Relaxed structures from a DFT study of the bcc W(110) / Mo-terminated A15 Mo3Si(001) junction

They can include metastable forms and reference structures, such as a clean host or a free molecule. Learned potentials proposed many of the starting structures, and made any amorphous part.

The stack (Mo78Si24W95), relaxed in r2SCAN under constraints:
197
Lattice="10.9492 0 0 4.0138 13.0211 0 0 0 34" pbc="T T F"
W 0.949 1.302 6.5
W 3.686 1.302 6.5
W 6.423 1.302 6.5
W 9.161 1.302 6.5
W 2.847 3.906 6.5
W 5.584 3.906 6.5
W 8.321 3.906 6.5
W 11.058 3.906 6.5
W 2.007 6.511 6.5
W 4.744 6.511 6.5
W 7.482 6.511 6.5
W 10.219 6.511 6.5
W 3.905 9.115 6.5
W 6.642 9.115 6.5
W 9.379 9.115 6.5
W 12.116 9.115 6.5
W 5.802 11.719 6.5
W 8.54 11.719 6.5
W 11.277 11.719 6.5
W 14.014 11.719 6.5
W 0 0 8.739
W 2.737 0 8.739
W 5.475 0 8.739
W 8.212 0 8.739
W 1.898 2.604 8.739
W 4.635 2.604 8.739
W 7.372 2.604 8.739
W 10.11 2.604 8.739
W 3.795 5.208 8.739
W 6.533 5.208 8.739
W 9.27 5.208 8.739
W 12.007 5.208 8.739
W 2.956 7.813 8.739
W 5.693 7.813 8.739
W 8.43 7.813 8.739
W 11.168 7.813 8.739
W 4.853 10.417 8.739
W 7.591 10.417 8.739
W 10.328 10.417 8.739
W 13.065 10.417 8.739
W 0.939 1.308 10.999
W 3.67 1.311 10.994
W 6.418 1.305 10.996
W 9.156 1.306 10.995
W 2.857 3.901 10.999
W 5.588 3.902 10.995
W 8.326 3.903 10.996
W 11.075 3.897 10.994
W 2.02 6.503 10.987
W 4.753 6.505 10.984
W 7.492 6.518 10.968
W 10.236 6.512 10.955
W 3.904 9.115 10.965
W 6.632 9.115 10.971
W 9.379 9.115 10.966
W 12.126 9.115 10.971
W 5.789 11.727 10.987
W 8.522 11.718 10.955
W 11.266 11.711 10.968
W 14.005 11.725 10.984
W 2.692 0.012 13.22
W 3.838 5.213 13.246
W 12.053 5.196 13.22
W 6.57 5.257 13.206
W 9.333 5.263 13.153
W 2.989 7.801 13.195
W 5.697 7.811 13.206
W 11.187 7.833 13.181
W 8.468 7.852 13.2
W 4.82 10.429 13.195
W 7.571 10.397 13.181
W 10.29 10.377 13.2
W 13.06 10.419 13.206
W 9.425 12.966 13.152
W 12.188 12.973 13.207
W 14.92 13.017 13.247
W 1.898 2.604 13.287
W 4.616 2.583 13.258
W 7.372 2.604 13.261
W 10.129 2.626 13.258
W 10.357 6.624 15.332
W 3.903 9.115 15.326
W 8.4 11.604 15.332
W 6.173 1.011 15.353
W 9.054 1.134 15.353
W 5.693 4.077 15.353
W 8.571 4.196 15.354
W 2.092 6.567 15.418
W 7.589 6.662 15.417
W 6.636 9.145 15.4
W 12.121 9.083 15.401
W 11.169 11.566 15.418
W 5.717 11.663 15.419
W 0.831 1.207 15.534
W 2.966 4.003 15.532
Mo 3.58 1.218 15.588
Mo 11.165 3.99 15.59
Mo 4.799 6.583 15.73
Mo 13.958 11.648 15.723
Mo 9.378 9.114 16.094
Mo 7.37 2.602 16.83
Si 7.209 8.029 17.708
Mo 2.828 8.504 17.745
Mo 4.977 9.72 17.744
Si 11.544 10.196 17.709
Si 5.184 1.507 17.814
Si 9.556 3.697 17.813
Mo 7.186 5.337 17.788
Si 2.907 5.824 17.751
Mo 9.395 6.339 17.762
Mo 11.558 7.508 17.776
Mo 7.197 10.716 17.776
Mo 9.36 11.886 17.762
Si 4.896 12.401 17.751
Mo 11.568 12.889 17.789
Mo 9.707 0.973 17.889
Mo 5.033 4.229 17.887
Mo 0.812 2.137 17.981
Mo 2.976 3.068 17.977
Mo 3.063 0.378 18.822
Mo 11.677 4.826 18.824
Mo 5.044 6.947 18.828
Mo 9.377 9.112 18.816
Mo 13.709 11.277 18.828
Mo 7.37 2.602 19.13
Mo 0.334 0.42 20.23
Mo 5.805 0.433 20.213
Si 8.545 0.391 20.235
Mo 3.457 4.783 20.23
Si 6.195 4.813 20.234
Mo 8.935 4.77 20.212
Mo 2.313 6.945 20.185
Si 10.524 6.95 20.185
Mo 7.79 6.955 20.182
Si 3.902 9.112 20.167
Mo 6.649 9.11 20.171
Mo 12.105 9.114 20.171
Mo 5.492 11.28 20.185
Si 8.23 11.275 20.185
Mo 10.964 11.27 20.182
Si 1.896 2.602 20.288
Mo 4.642 2.597 20.257
Mo 10.097 2.607 20.258
Mo 3.063 0.416 21.319
Mo 11.677 4.788 21.319
Mo 5.045 6.958 21.323
Mo 9.377 9.113 21.339
Mo 13.709 11.266 21.322
Mo 7.37 2.602 21.461
Mo 9.604 0.976 22.636
Si 5.211 1.517 22.636
Mo 0.817 2.057 22.636
Mo 2.974 3.147 22.636
Si 9.529 3.687 22.636
Mo 5.136 4.227 22.636
Mo 7.292 5.317 22.636
Si 2.899 5.857 22.636
Mo 9.454 6.397 22.636
Mo 11.611 7.487 22.636
Si 7.217 8.027 22.636
Mo 2.824 8.568 22.636
Mo 4.981 9.657 22.636
Si 11.536 10.198 22.636
Mo 7.143 10.738 22.636
Mo 9.299 11.827 22.636
Si 4.906 12.368 22.636
Mo 11.461 12.908 22.636
Mo 3.051 0.432 23.858
Mo 7.37 2.602 23.858
Mo 11.689 4.772 23.858
Mo 5.058 6.942 23.858
Mo 9.377 9.112 23.858
Mo 13.696 11.283 23.858
Mo 0.315 0.433 25.081
Mo 5.787 0.43 25.081
Si 8.526 0.432 25.081
Si 1.895 2.602 25.081
Mo 4.634 2.603 25.081
Mo 10.106 2.601 25.081
Mo 3.475 4.771 25.081
Si 6.214 4.772 25.081
Mo 8.953 4.773 25.081
Mo 2.322 6.944 25.081
Mo 7.794 6.941 25.081
Si 10.533 6.942 25.081
Si 3.902 9.112 25.081
Mo 6.641 9.114 25.081
Mo 12.113 9.111 25.081
Mo 5.482 11.281 25.081
Si 8.221 11.283 25.081
Mo 10.96 11.284 25.081
Mo 3.051 0.432 26.304
Mo 7.37 2.602 26.304
Mo 11.689 4.772 26.304
Mo 5.058 6.942 26.304
Mo 9.377 9.112 26.304
Mo 13.696 11.283 26.304

The stack (Mo78Si24W93), relaxed in r2SCAN under constraints:
195
Lattice="10.9492 0 0 4.0138 13.0211 0 0 0 34" pbc="T T F"
W 0.949 1.302 6.5
W 3.686 1.302 6.5
W 6.423 1.302 6.5
W 9.161 1.302 6.5
W 2.847 3.906 6.5
W 5.584 3.906 6.5
W 8.321 3.906 6.5
W 11.058 3.906 6.5
W 2.007 6.511 6.5
W 4.744 6.511 6.5
W 7.482 6.511 6.5
W 10.219 6.511 6.5
W 3.905 9.115 6.5
W 6.642 9.115 6.5
W 9.379 9.115 6.5
W 12.116 9.115 6.5
W 5.802 11.719 6.5
W 8.54 11.719 6.5
W 11.277 11.719 6.5
W 14.014 11.719 6.5
W 0 0 8.739
W 2.737 0 8.739
W 5.475 0 8.739
W 8.212 0 8.739
W 1.898 2.604 8.739
W 4.635 2.604 8.739
W 7.372 2.604 8.739
W 10.11 2.604 8.739
W 3.795 5.208 8.739
W 6.533 5.208 8.739
W 9.27 5.208 8.739
W 12.007 5.208 8.739
W 2.956 7.813 8.739
W 5.693 7.813 8.739
W 8.43 7.813 8.739
W 11.168 7.813 8.739
W 4.853 10.417 8.739
W 7.591 10.417 8.739
W 10.328 10.417 8.739
W 13.065 10.417 8.739
W 0.958 1.299 10.97
W 3.69 1.289 10.965
W 6.421 1.293 10.977
W 9.165 1.295 10.975
W 2.846 3.907 10.969
W 5.589 3.91 10.97
W 8.32 3.914 10.96
W 11.052 3.905 10.967
W 4.741 6.515 10.977
W 7.478 6.527 10.991
W 10.218 6.526 10.992
W 12.953 6.518 10.972
W 3.907 9.112 10.993
W 6.65 9.115 11.001
W 9.374 9.116 11.004
W 12.112 9.124 10.997
W 5.806 11.707 10.996
W 8.547 11.701 10.997
W 11.281 11.713 10.987
W 14.015 11.712 10.977
W 8.241 0 13.226
W 10.946 0.008 13.207
W 1.913 2.61 13.188
W 4.623 2.62 13.168
W 7.387 2.588 13.166
W 10.1 2.591 13.187
W 3.771 5.202 13.201
W 6.528 5.243 13.195
W 9.254 5.23 13.175
W 12.013 5.192 13.186
W 2.96 7.819 13.204
W 11.159 7.835 13.216
W 4.858 10.408 13.211
W 13.054 10.414 13.232
W 6.768 13 13.189
W 9.498 12.985 13.206
W 5.699 7.819 13.258
W 8.408 7.828 13.301
W 7.617 10.406 13.291
W 10.323 10.412 13.286
W 3.75 1.319 15.277
W 6.45 1.349 15.346
W 5.563 3.878 15.34
W 8.279 3.906 15.261
W 11.036 3.894 15.341
W 12.87 6.45 15.325
W 0.995 1.331 15.359
W 4.672 6.438 15.411
W 10.208 6.485 15.402
Mo 5.807 11.725 15.436
W 14.115 11.775 15.383
W 3.879 9.122 15.489
Mo 6.537 9.102 15.512
Mo 12.142 9.081 15.534
W 11.344 11.807 15.458
W 9.439 9.116 15.604
Mo 7.483 6.484 15.677
Mo 8.539 11.718 15.667
Mo 9.175 1.373 15.804
Mo 2.842 3.863 15.831
Si 7.146 0.482 17.637
Si 11.5 2.668 17.6
Mo 9.355 4.328 17.637
Si 4.927 4.878 17.619
Mo 2.688 1.037 17.651
Mo 4.903 2.179 17.666
Mo 7.149 3.175 17.654
Mo 11.633 5.35 17.658
Mo 2.886 6.571 17.691
Si 9.241 6.935 17.687
Mo 5.254 7.654 17.678
Si 13.513 9.187 17.73
Mo 10.747 10.658 17.717
Si 6.87 11.444 17.714
Mo 13.12 11.801 17.732
Mo 4.429 13 17.673
Mo 7.751 8.99 17.759
Mo 4.767 10.269 18.43
Mo 11.342 8.101 18.532
Mo 9.306 1.579 18.69
Mo 2.753 3.774 18.683
Mo 7.112 5.967 18.684
Mo 8.984 12.457 18.68
Mo 1.109 1.601 20.032
Si 3.857 1.6 20.034
Mo 6.589 1.587 20.035
Mo 5.483 3.784 20.029
Si 8.213 3.769 20.031
Mo 10.956 3.756 20.03
Mo 9.83 5.938 20.041
Mo 4.374 5.956 20.035
Si 12.55 5.957 20.028
Mo 3.191 8.121 20.035
Si 5.936 8.148 20.049
Mo 12.918 10.256 20.041
Mo 6.258 12.449 20.047
Mo 11.714 12.433 20.048
Si 14.488 12.417 20.038
Mo 8.666 8.102 20.091
Mo 7.454 10.301 20.09
Si 10.191 10.262 20.113
Mo 11.385 8.095 21.118
Mo 4.727 10.283 21.097
Mo 9.34 1.589 21.175
Mo 2.737 3.779 21.174
Mo 7.078 5.944 21.168
Mo 9.012 12.456 21.167
Si 7.199 0.515 22.456
Mo 2.806 1.055 22.456
Mo 4.962 2.145 22.456
Si 11.518 2.685 22.456
Mo 7.125 3.225 22.456
Mo 9.281 4.315 22.456
Si 4.888 4.855 22.456
Mo 11.443 5.395 22.456
Mo 2.651 6.485 22.456
Si 9.206 7.025 22.456
Mo 4.813 7.566 22.456
Mo 6.969 8.655 22.456
Si 13.525 9.196 22.456
Mo 9.131 9.736 22.456
Mo 11.288 10.825 22.456
Si 6.894 11.366 22.456
Mo 13.45 11.906 22.456
Mo 4.658 12.996 22.456
Mo 9.359 1.6 23.678
Mo 2.728 3.77 23.678
Mo 7.047 5.94 23.678
Mo 11.366 8.11 23.678
Mo 4.735 10.281 23.678
Mo 9.054 12.451 23.678
Mo 1.145 1.599 24.901
Si 3.884 1.6 24.901
Mo 6.623 1.601 24.901
Mo 5.464 3.769 24.901
Si 8.203 3.77 24.901
Mo 10.942 3.771 24.901
Mo 4.311 5.942 24.901
Mo 9.783 5.939 24.901
Si 12.522 5.94 24.901
Mo 3.152 8.109 24.901
Si 5.891 8.11 24.901
Mo 8.63 8.112 24.901
Mo 7.471 10.279 24.901
Si 10.21 10.281 24.901
Mo 12.948 10.282 24.901
Mo 11.79 12.45 24.901
Mo 6.318 12.452 24.901
Si 14.528 12.451 24.901
Mo 9.359 1.6 26.124
Mo 2.728 3.77 26.124
Mo 7.047 5.94 26.124
Mo 11.366 8.11 26.124
Mo 4.735 10.281 26.124
Mo 9.054 12.451 26.124

One of the parted halves (W100), relaxed in r2SCAN with the first 40 atoms held:
100
Lattice="10.9492 0 0 4.0138 13.0211 0 0 0 34" pbc="T T F"
W 0.949 1.302 6.5
W 3.686 1.302 6.5
W 6.423 1.302 6.5
W 9.161 1.302 6.5
W 2.847 3.906 6.5
W 5.584 3.906 6.5
W 8.321 3.906 6.5
W 11.058 3.906 6.5
W 2.007 6.511 6.5
W 4.744 6.511 6.5
W 7.482 6.511 6.5
W 10.219 6.511 6.5
W 3.905 9.115 6.5
W 6.642 9.115 6.5
W 9.379 9.115 6.5
W 12.116 9.115 6.5
W 5.802 11.719 6.5
W 8.54 11.719 6.5
W 11.277 11.719 6.5
W 14.014 11.719 6.5
W 0 0 8.739
W 2.737 0 8.739
W 5.475 0 8.739
W 8.212 0 8.739
W 1.898 2.604 8.739
W 4.635 2.604 8.739
W 7.372 2.604 8.739
W 10.11 2.604 8.739
W 3.795 5.208 8.739
W 6.533 5.208 8.739
W 9.27 5.208 8.739
W 12.007 5.208 8.739
W 2.956 7.813 8.739
W 5.693 7.813 8.739
W 8.43 7.813 8.739
W 11.168 7.813 8.739
W 4.853 10.417 8.739
W 7.591 10.417 8.739
W 10.328 10.417 8.739
W 13.065 10.417 8.739
W 0.95 1.302 10.98
W 3.686 1.301 10.98
W 6.424 1.302 10.98
W 9.161 1.301 10.98
W 2.847 3.907 10.98
W 5.584 3.906 10.98
W 8.322 3.907 10.98
W 11.059 3.906 10.98
W 2.007 6.51 10.98
W 4.745 6.511 10.98
W 7.482 6.51 10.98
W 10.22 6.511 10.98
W 3.905 9.114 10.98
W 6.643 9.115 10.98
W 9.379 9.114 10.98
W 12.117 9.115 10.98
W 5.802 11.718 10.98
W 8.54 11.719 10.98
W 11.277 11.718 10.98
W 14.015 11.719 10.98
W 0.001 0 13.223
W 2.738 -0.001 13.223
W 5.476 0 13.224
W 8.212 -0.001 13.223
W 1.899 2.604 13.223
W 4.636 2.603 13.224
W 7.373 2.604 13.223
W 10.11 2.603 13.223
W 3.796 5.208 13.223
W 6.533 5.208 13.223
W 9.271 5.208 13.223
W 12.008 5.207 13.223
W 2.956 7.812 13.224
W 5.694 7.812 13.224
W 8.431 7.812 13.223
W 11.169 7.812 13.223
W 4.854 10.416 13.223
W 7.592 10.417 13.223
W 10.329 10.416 13.223
W 13.066 10.417 13.224
W 0.95 1.301 15.385
W 3.687 1.301 15.385
W 6.425 1.302 15.385
W 9.162 1.302 15.385
W 2.849 3.906 15.385
W 5.586 3.906 15.385
W 8.323 3.907 15.385
W 11.06 3.905 15.385
W 2.008 6.509 15.385
W 4.746 6.51 15.385
W 7.483 6.51 15.386
W 10.22 6.509 15.386
W 3.906 9.114 15.386
W 6.643 9.115 15.386
W 9.38 9.113 15.385
W 12.117 9.113 15.385
W 5.803 11.718 15.385
W 8.541 11.717 15.384
W 11.278 11.718 15.385
W 14.015 11.719 15.385

One of the parted halves (Mo78Si24), relaxed in r2SCAN with the first 48 atoms held:
102
Lattice="10.9492 0 0 4.0138 13.0211 0 0 0 34" pbc="T T F"
Mo 1.384 0.958 22.523
Si 7.94 1.499 22.523
Mo 3.546 2.039 22.523
Mo 5.703 3.128 22.523
Si 1.309 3.669 22.523
Mo 7.865 4.209 22.523
Mo 10.021 5.299 22.523
Si 5.628 5.839 22.523
Mo 12.183 6.379 22.523
Mo 3.391 7.469 22.523
Si 9.946 8.009 22.523
Mo 5.553 8.549 22.523
Mo 7.71 9.639 22.523
Si 3.316 10.179 22.523
Mo 9.872 10.72 22.523
Mo 12.028 11.809 22.523
Si 7.635 12.35 22.523
Mo 14.19 12.89 22.523
Mo 5.78 0.413 23.745
Mo 10.099 2.584 23.745
Mo 3.468 4.754 23.745
Mo 7.787 6.924 23.745
Mo 12.106 9.094 23.745
Mo 5.475 11.264 23.745
Si 0.306 0.413 24.968
Mo 3.044 0.415 24.968
Mo 8.516 0.412 24.968
Mo 1.886 2.582 24.968
Si 4.624 2.584 24.968
Mo 7.363 2.585 24.968
Mo 6.204 4.753 24.968
Si 8.943 4.754 24.968
Mo 11.682 4.755 24.968
Si 2.312 6.924 24.968
Mo 5.051 6.925 24.968
Mo 10.523 6.923 24.968
Mo 3.893 9.093 24.968
Si 6.631 9.094 24.968
Mo 9.37 9.096 24.968
Mo 8.211 11.263 24.968
Si 10.95 11.264 24.968
Mo 13.689 11.266 24.968
Mo 5.78 0.413 26.191
Mo 10.099 2.584 26.191
Mo 3.468 4.754 26.191
Mo 7.787 6.924 26.191
Mo 12.106 9.094 26.191
Mo 5.475 11.264 26.191
Mo 5.78 0.415 16.529
Mo 10.099 2.583 16.53
Mo 3.468 4.758 16.53
Mo 7.788 6.925 16.529
Mo 12.107 9.095 16.529
Mo 5.474 11.268 16.529
Si 7.939 1.5 17.501
Si 1.309 3.67 17.501
Si 5.628 5.84 17.5
Si 9.946 8.01 17.5
Si 3.316 10.181 17.5
Si 7.635 12.351 17.5
Mo 1.401 0.955 17.676
Mo 3.529 2.045 17.675
Mo 5.72 3.125 17.674
Mo 7.848 4.215 17.675
Mo 10.039 5.295 17.675
Mo 12.167 6.386 17.676
Mo 3.408 7.466 17.674
Mo 5.536 8.556 17.675
Mo 7.727 9.636 17.675
Mo 9.855 10.726 17.676
Mo 12.045 11.806 17.675
Mo 14.174 12.896 17.674
Mo 5.78 0.414 18.841
Mo 10.099 2.585 18.842
Mo 3.468 4.754 18.842
Mo 7.787 6.925 18.841
Mo 12.106 9.095 18.842
Mo 5.476 11.266 18.842
Si 0.305 0.414 20.064
Mo 3.048 0.41 20.053
Mo 8.513 0.418 20.053
Mo 1.882 2.588 20.053
Si 4.624 2.584 20.064
Mo 7.366 2.581 20.053
Mo 6.201 4.758 20.053
Si 8.943 4.755 20.064
Mo 11.685 4.751 20.053
Si 2.313 6.925 20.064
Mo 5.054 6.921 20.053
Mo 10.519 6.928 20.053
Mo 3.889 9.099 20.052
Si 6.632 9.095 20.064
Mo 9.373 9.091 20.053
Mo 8.208 11.269 20.053
Si 10.95 11.265 20.064
Mo 13.692 11.261 20.053
Mo 5.78 0.414 21.299
Mo 10.099 2.584 21.299
Mo 3.468 4.754 21.299
Mo 7.787 6.924 21.299
Mo 12.106 9.095 21.299
Mo 5.476 11.264 21.299
